Relaxed structures from a DFT study of TiN (Fm-3m); in tension along [110]

They can include metastable forms, forms that only their symmetry keeps from distorting, and reference structures, such as a clean host or a free molecule. Many lattices were held, and may come from another functional.

The crystal (TiN), relaxed in r2SCAN with its tensile strain held at 1% and its other strains free:
{"group": "Immm", "cell": {"a": 2.983, "b": 3.022, "c": 4.225}, "sites": [["N", "2c", 0, 0, 0.5], ["Ti", "2a", 0, 0, 0]]}

The crystal (TiN), relaxed in r2SCAN with its tensile strain held at 2.5% and its other strains free:
{"group": "Immm", "cell": {"a": 2.97, "b": 3.067, "c": 4.215}, "sites": [["N", "2c", 0, 0, 0.5], ["Ti", "2a", 0, 0, 0]]}

The crystal (TiN), relaxed in r2SCAN with its tensile strain held at 5% and its other strains free:
{"group": "Immm", "cell": {"a": 2.951, "b": 3.142, "c": 4.196}, "sites": [["N", "2c", 0, 0, 0.5], ["Ti", "2a", 0, 0, 0]]}

The crystal (TiN), relaxed in r2SCAN with its tensile strain held at 7.5% and its other strains free:
{"group": "Immm", "cell": {"a": 2.935, "b": 3.216, "c": 4.174}, "sites": [["N", "2c", 0, 0, 0.5], ["Ti", "2a", 0, 0, 0]]}

The crystal (TiN), relaxed in r2SCAN with its tensile strain held at 10% and its other strains free:
{"group": "Immm", "cell": {"a": 2.921, "b": 3.291, "c": 4.155}, "sites": [["N", "2c", 0, 0, 0.5], ["Ti", "2a", 0, 0, 0]]}

The crystal (TiN), relaxed in r2SCAN with its tensile strain held at 12.5% and its other strains free:
{"group": "Immm", "cell": {"a": 2.905, "b": 3.366, "c": 4.135}, "sites": [["N", "2c", 0, 0, 0.5], ["Ti", "2a", 0, 0, 0]]}

The crystal (TiN), relaxed in r2SCAN with its tensile strain held at 15% and its other strains free:
{"group": "Immm", "cell": {"a": 2.895, "b": 3.441, "c": 4.112}, "sites": [["N", "2c", 0, 0, 0.5], ["Ti", "2a", 0, 0, 0]]}

The crystal (TiN), relaxed in r2SCAN with its tensile strain held at 17.5% and its other strains free:
{"group": "Immm", "cell": {"a": 2.888, "b": 3.516, "c": 4.088}, "sites": [["N", "2c", 0, 0, 0.5], ["Ti", "2a", 0, 0, 0]]}

The crystal (TiN), relaxed in r2SCAN with its tensile strain held at 20% and its other strains free:
{"group": "Immm", "cell": {"a": 2.877, "b": 3.59, "c": 4.071}, "sites": [["N", "2c", 0, 0, 0.5], ["Ti", "2a", 0, 0, 0]]}

The crystal (TiN), relaxed in r2SCAN with its tensile strain held at 22.5% and its other strains free:
{"group": "Immm", "cell": {"a": 2.865, "b": 3.665, "c": 4.048}, "sites": [["N", "2c", 0, 0, 0.5], ["Ti", "2a", 0, 0, 0]]}

The crystal (TiN), relaxed in r2SCAN with its tensile strain held at 25% and its other strains free:
{"group": "Immm", "cell": {"a": 2.859, "b": 3.74, "c": 4.029}, "sites": [["N", "2c", 0, 0, 0.5], ["Ti", "2a", 0, 0, 0]]}

The crystal (TiN), relaxed in r2SCAN with its tensile strain held at 27.5% and its other strains free:
{"group": "Immm", "cell": {"a": 2.855, "b": 3.815, "c": 4.015}, "sites": [["N", "2c", 0, 0, 0.5], ["Ti", "2a", 0, 0, 0]]}

The crystal (TiN), relaxed in r2SCAN with its tensile strain held at 30% and its other strains free:
{"group": "Immm", "cell": {"a": 2.853, "b": 3.89, "c": 4.001}, "sites": [["N", "2c", 0, 0, 0.5], ["Ti", "2a", 0, 0, 0]]}

The crystal (TiN), relaxed in r2SCAN with its tensile strain held at 32.5% and its other strains free:
{"group": "Immm", "cell": {"a": 2.854, "b": 3.964, "c": 3.983}, "sites": [["N", "2c", 0, 0, 0.5], ["Ti", "2a", 0, 0, 0]]}

The crystal (TiN), relaxed in r2SCAN with its tensile strain held at 37.5% and its other strains free:
{"group": "Immm", "cell": {"a": 2.863, "b": 3.956, "c": 4.114}, "sites": [["N", "2d", 0, 0.5, 0], ["Ti", "2a", 0, 0, 0]]}

The crystal (TiN), relaxed in r2SCAN with its tensile strain held at 40% and its other strains free:
{"group": "Immm", "cell": {"a": 2.869, "b": 3.944, "c": 4.189}, "sites": [["N", "2d", 0, 0.5, 0], ["Ti", "2a", 0, 0, 0]]}

The crystal (TiN), relaxed in r2SCAN with its tensile strain held at 42.5% and its other strains free:
{"group": "Immm", "cell": {"a": 2.877, "b": 3.932, "c": 4.264}, "sites": [["N", "2d", 0, 0.5, 0], ["Ti", "2a", 0, 0, 0]]}

The crystal (TiN), relaxed in r2SCAN with its tensile strain held at 35% and its other strains free:
{"group": "Immm", "cell": {"a": 2.857, "b": 3.97, "c": 4.039}, "sites": [["N", "2d", 0, 0.5, 0], ["Ti", "2a", 0, 0, 0]]}

The crystal (TiN), relaxed in PBEsol with its tensile strain held at 1% and its other strains free:
{"group": "Immm", "cell": {"a": 2.962, "b": 3.002, "c": 4.198}, "sites": [["N", "2c", 0, 0, 0.5], ["Ti", "2a", 0, 0, 0]]}

The crystal (TiN), relaxed in PBEsol with its tensile strain held at 2.5% and its other strains free:
{"group": "Immm", "cell": {"a": 2.948, "b": 3.047, "c": 4.19}, "sites": [["N", "2c", 0, 0, 0.5], ["Ti", "2a", 0, 0, 0]]}

The crystal (TiN), relaxed in PBEsol with its tensile strain held at 5% and its other strains free:
{"group": "Immm", "cell": {"a": 2.926, "b": 3.121, "c": 4.172}, "sites": [["N", "2c", 0, 0, 0.5], ["Ti", "2a", 0, 0, 0]]}

The crystal (TiN), relaxed in PBEsol with its tensile strain held at 7.5% and its other strains free:
{"group": "Immm", "cell": {"a": 2.908, "b": 3.195, "c": 4.154}, "sites": [["N", "2c", 0, 0, 0.5], ["Ti", "2a", 0, 0, 0]]}

The crystal (TiN), relaxed in PBEsol with its tensile strain held at 10% and its other strains free:
{"group": "Immm", "cell": {"a": 2.891, "b": 3.27, "c": 4.136}, "sites": [["N", "2c", 0, 0, 0.5], ["Ti", "2a", 0, 0, 0]]}

The crystal (TiN), relaxed in PBEsol with its tensile strain held at 12.5% and its other strains free:
{"group": "Immm", "cell": {"a": 2.874, "b": 3.344, "c": 4.118}, "sites": [["N", "2c", 0, 0, 0.5], ["Ti", "2a", 0, 0, 0]]}

The crystal (TiN), relaxed in PBEsol with its tensile strain held at 15% and its other strains free:
{"group": "Immm", "cell": {"a": 2.861, "b": 3.418, "c": 4.098}, "sites": [["N", "2c", 0, 0, 0.5], ["Ti", "2a", 0, 0, 0]]}

The crystal (TiN), relaxed in PBEsol with its tensile strain held at 17.5% and its other strains free:
{"group": "Immm", "cell": {"a": 2.854, "b": 3.493, "c": 4.075}, "sites": [["N", "2c", 0, 0, 0.5], ["Ti", "2a", 0, 0, 0]]}

The crystal (TiN), relaxed in PBEsol with its tensile strain held at 20% and its other strains free:
{"group": "Immm", "cell": {"a": 2.844, "b": 3.567, "c": 4.057}, "sites": [["N", "2c", 0, 0, 0.5], ["Ti", "2a", 0, 0, 0]]}

The crystal (TiN), relaxed in PBEsol with its tensile strain held at 22.5% and its other strains free:
{"group": "Immm", "cell": {"a": 2.833, "b": 3.641, "c": 4.038}, "sites": [["N", "2c", 0, 0, 0.5], ["Ti", "2a", 0, 0, 0]]}

The crystal (TiN), relaxed in PBEsol with its tensile strain held at 25% and its other strains free:
{"group": "Immm", "cell": {"a": 2.823, "b": 3.716, "c": 4.023}, "sites": [["N", "2c", 0, 0, 0.5], ["Ti", "2a", 0, 0, 0]]}

The crystal (TiN), relaxed in PBEsol with its tensile strain held at 27.5% and its other strains free:
{"group": "Immm", "cell": {"a": 2.821, "b": 3.79, "c": 4.008}, "sites": [["N", "2c", 0, 0, 0.5], ["Ti", "2a", 0, 0, 0]]}

The crystal (TiN), relaxed in PBEsol with its tensile strain held at 30% and its other strains free:
{"group": "Immm", "cell": {"a": 2.82, "b": 3.864, "c": 3.989}, "sites": [["N", "2c", 0, 0, 0.5], ["Ti", "2a", 0, 0, 0]]}

The crystal (TiN), relaxed in PBEsol with its tensile strain held at 32.5% and its other strains free:
{"group": "Immm", "cell": {"a": 2.82, "b": 3.939, "c": 3.974}, "sites": [["N", "2c", 0, 0, 0.5], ["Ti", "2a", 0, 0, 0]]}

The crystal (TiN), relaxed in PBEsol with its tensile strain held at 37.5% and its other strains free:
{"group": "Immm", "cell": {"a": 2.827, "b": 3.948, "c": 4.087}, "sites": [["N", "2d", 0, 0.5, 0], ["Ti", "2a", 0, 0, 0]]}

The crystal (TiN), relaxed in PBEsol with its tensile strain held at 40% and its other strains free:
{"group": "Immm", "cell": {"a": 2.833, "b": 3.936, "c": 4.161}, "sites": [["N", "2d", 0, 0.5, 0], ["Ti", "2a", 0, 0, 0]]}

The crystal (TiN), relaxed in PBEsol with its tensile strain held at 42.5% and its other strains free:
{"group": "Immm", "cell": {"a": 2.84, "b": 3.924, "c": 4.236}, "sites": [["N", "2d", 0, 0.5, 0], ["Ti", "2a", 0, 0, 0]]}

The crystal (TiN), relaxed in PBEsol with its tensile strain held at 35% and its other strains free:
{"group": "Immm", "cell": {"a": 2.822, "b": 3.961, "c": 4.013}, "sites": [["N", "2d", 0, 0.5, 0], ["Ti", "2a", 0, 0, 0]]}

The crystal (TiN), relaxed in RPBE with its tensile strain held at 1% and its other strains free:
{"group": "Immm", "cell": {"a": 3.012, "b": 3.051, "c": 4.266}, "sites": [["N", "2c", 0, 0, 0.5], ["Ti", "2a", 0, 0, 0]]}

The crystal (TiN), relaxed in RPBE with its tensile strain held at 2.5% and its other strains free:
{"group": "Immm", "cell": {"a": 3.0, "b": 3.097, "c": 4.255}, "sites": [["N", "2c", 0, 0, 0.5], ["Ti", "2a", 0, 0, 0]]}

The crystal (TiN), relaxed in RPBE with its tensile strain held at 5% and its other strains free:
{"group": "Immm", "cell": {"a": 2.981, "b": 3.172, "c": 4.234}, "sites": [["N", "2c", 0, 0, 0.5], ["Ti", "2a", 0, 0, 0]]}

The crystal (TiN), relaxed in RPBE with its tensile strain held at 7.5% and its other strains free:
{"group": "Immm", "cell": {"a": 2.966, "b": 3.248, "c": 4.213}, "sites": [["N", "2c", 0, 0, 0.5], ["Ti", "2a", 0, 0, 0]]}

The crystal (TiN), relaxed in RPBE with its tensile strain held at 10% and its other strains free:
{"group": "Immm", "cell": {"a": 2.953, "b": 3.323, "c": 4.192}, "sites": [["N", "2c", 0, 0, 0.5], ["Ti", "2a", 0, 0, 0]]}

The crystal (TiN), relaxed in RPBE with its tensile strain held at 12.5% and its other strains free:
{"group": "Immm", "cell": {"a": 2.938, "b": 3.399, "c": 4.172}, "sites": [["N", "2c", 0, 0, 0.5], ["Ti", "2a", 0, 0, 0]]}

The crystal (TiN), relaxed in RPBE with its tensile strain held at 15% and its other strains free:
{"group": "Immm", "cell": {"a": 2.929, "b": 3.474, "c": 4.148}, "sites": [["N", "2c", 0, 0, 0.5], ["Ti", "2a", 0, 0, 0]]}

The crystal (TiN), relaxed in RPBE with its tensile strain held at 17.5% and its other strains free:
{"group": "Immm", "cell": {"a": 2.924, "b": 3.55, "c": 4.124}, "sites": [["N", "2c", 0, 0, 0.5], ["Ti", "2a", 0, 0, 0]]}

The crystal (TiN), relaxed in RPBE with its tensile strain held at 20% and its other strains free:
{"group": "Immm", "cell": {"a": 2.916, "b": 3.625, "c": 4.105}, "sites": [["N", "2c", 0, 0, 0.5], ["Ti", "2a", 0, 0, 0]]}

The crystal (TiN), relaxed in RPBE with its tensile strain held at 22.5% and its other strains free:
{"group": "Immm", "cell": {"a": 2.908, "b": 3.701, "c": 4.083}, "sites": [["N", "2c", 0, 0, 0.5], ["Ti", "2a", 0, 0, 0]]}

The crystal (TiN), relaxed in RPBE with its tensile strain held at 25% and its other strains free:
{"group": "Immm", "cell": {"a": 2.903, "b": 3.777, "c": 4.063}, "sites": [["N", "2c", 0, 0, 0.5], ["Ti", "2a", 0, 0, 0]]}

The crystal (TiN), relaxed in RPBE with its tensile strain held at 27.5% and its other strains free:
{"group": "Immm", "cell": {"a": 2.902, "b": 3.852, "c": 4.045}, "sites": [["N", "2c", 0, 0, 0.5], ["Ti", "2a", 0, 0, 0]]}

The crystal (TiN), relaxed in RPBE with its tensile strain held at 30% and its other strains free:
{"group": "Immm", "cell": {"a": 2.901, "b": 3.928, "c": 4.033}, "sites": [["N", "2c", 0, 0, 0.5], ["Ti", "2a", 0, 0, 0]]}

The crystal (TiN), relaxed in RPBE with its tensile strain held at 35% and its other strains free:
{"group": "Immm", "cell": {"a": 2.907, "b": 4.003, "c": 4.079}, "sites": [["N", "2d", 0, 0.5, 0], ["Ti", "2a", 0, 0, 0]]}

The crystal (TiN), relaxed in RPBE with its tensile strain held at 37.5% and its other strains free:
{"group": "Immm", "cell": {"a": 2.913, "b": 3.988, "c": 4.154}, "sites": [["N", "2d", 0, 0.5, 0], ["Ti", "2a", 0, 0, 0]]}

The crystal (TiN), relaxed in RPBE with its tensile strain held at 40% and its other strains free:
{"group": "Immm", "cell": {"a": 2.92, "b": 3.977, "c": 4.23}, "sites": [["N", "2d", 0, 0.5, 0], ["Ti", "2a", 0, 0, 0]]}

The crystal (TiN), relaxed in RPBE with its tensile strain held at 32.5% and its other strains free:
{"group": "Immm", "cell": {"a": 2.904, "b": 4.003, "c": 4.016}, "sites": [["N", "2c", 0, 0, 0.5], ["Ti", "2a", 0, 0, 0]]}
